Relaxed structures: Pt(001) on ZrSiO4(100) (zircon structure)

The metal film is strained to fit the substrate, and the learned potential PET-MAD placed it. DFT then relaxed the substrate's upper half and the film's two nearest planes, with the rest of the film rigid.

The substrate's slab alone (48 O, 12 Si and 12 Zr atoms), relaxed in r2SCAN+rVV10:
72
Lattice="5.9825 0 0 0 13.2147 0 0 0 27.6971" pbc="T T F"
O 2.499 1.651 5.501
O 3.483 4.954 5.5
O 2.499 8.258 5.501
O 3.483 11.562 5.5
O 4.843 0.46 6.547
O 4.842 2.841 6.546
O 1.14 3.763 6.546
O 1.141 6.144 6.547
O 4.843 7.068 6.547
O 4.842 9.449 6.546
O 1.14 10.371 6.546
O 1.141 12.751 6.547
Si 3.704 1.65 6.563
Si 2.279 4.953 6.563
Si 3.704 8.258 6.563
Si 2.279 11.561 6.563
Zr 0.819 1.65 6.723
Zr 5.163 4.954 6.722
Zr 0.819 8.258 6.723
Zr 5.163 11.561 6.722
O 2.723 1.651 7.91
O 3.261 4.954 7.909
O 2.723 8.258 7.91
O 3.261 11.562 7.909
O 0.336 1.653 8.768
O 5.646 4.955 8.768
O 0.336 8.26 8.768
O 5.646 11.562 8.768
O 4.164 0.434 9.986
Zr 2.243 1.652 9.986
Si 5.235 1.652 9.986
O 4.164 2.87 9.986
O 1.819 3.737 9.986
Si 0.748 4.956 9.986
Zr 3.739 4.956 9.986
O 1.819 6.174 9.986
O 4.164 7.041 9.986
Zr 2.243 8.259 9.986
Si 5.235 8.259 9.986
O 4.164 9.478 9.986
O 1.819 10.345 9.986
Si 0.748 11.563 9.986
Zr 3.739 11.563 9.986
O 1.819 12.781 9.986
O 0.337 1.652 11.204
O 5.645 4.956 11.204
O 0.337 8.259 11.204
O 5.645 11.563 11.204
O 2.724 1.651 12.06
O 3.259 4.956 12.06
O 2.724 8.259 12.06
O 3.259 11.564 12.06
Zr 0.819 1.65 13.249
Zr 5.164 4.953 13.25
Zr 0.819 8.257 13.249
Zr 5.164 11.56 13.25
O 4.842 0.46 13.425
Si 3.704 1.65 13.406
O 4.843 2.841 13.423
O 1.139 3.764 13.422
Si 2.279 4.953 13.407
O 1.141 6.144 13.424
O 4.842 7.067 13.425
Si 3.704 8.258 13.406
O 4.843 9.448 13.423
O 1.139 10.371 13.422
Si 2.279 11.56 13.407
O 1.141 12.751 13.424
O 2.499 1.649 14.469
O 3.484 4.951 14.47
O 2.499 8.257 14.469
O 3.484 11.558 14.47

The strained film alone (40 Pt atoms), relaxed in r2SCAN+rVV10:
40
Lattice="5.9825 0 0 0 13.2147 0 0 0 27.6971" pbc="T T F"
Pt 0.391 1.355 16.938
Pt 3.383 1.355 16.938
Pt 0.391 3.998 16.938
Pt 3.383 3.998 16.938
Pt 0.391 6.641 16.938
Pt 3.383 6.641 16.938
Pt 0.391 9.284 16.938
Pt 3.383 9.284 16.938
Pt 0.391 11.927 16.938
Pt 3.383 11.927 16.938
Pt 1.888 0.035 18.789
Pt 4.879 0.035 18.789
Pt 1.888 2.678 18.789
Pt 4.879 2.678 18.789
Pt 1.888 5.32 18.789
Pt 4.879 5.32 18.789
Pt 1.888 7.963 18.789
Pt 4.879 7.963 18.789
Pt 1.888 10.606 18.789
Pt 4.879 10.606 18.789
Pt 0.394 1.358 20.663
Pt 3.385 1.358 20.663
Pt 0.394 4.001 20.663
Pt 3.385 4.001 20.663
Pt 0.394 6.644 20.663
Pt 3.385 6.644 20.663
Pt 0.394 9.286 20.663
Pt 3.385 9.286 20.663
Pt 0.394 11.929 20.663
Pt 3.385 11.929 20.663
Pt 1.89 0.036 22.626
Pt 4.881 0.036 22.626
Pt 1.89 2.679 22.626
Pt 4.881 2.679 22.626
Pt 1.89 5.322 22.626
Pt 4.881 5.322 22.626
Pt 1.89 7.965 22.626
Pt 4.881 7.965 22.626
Pt 1.89 10.608 22.626
Pt 4.881 10.608 22.626
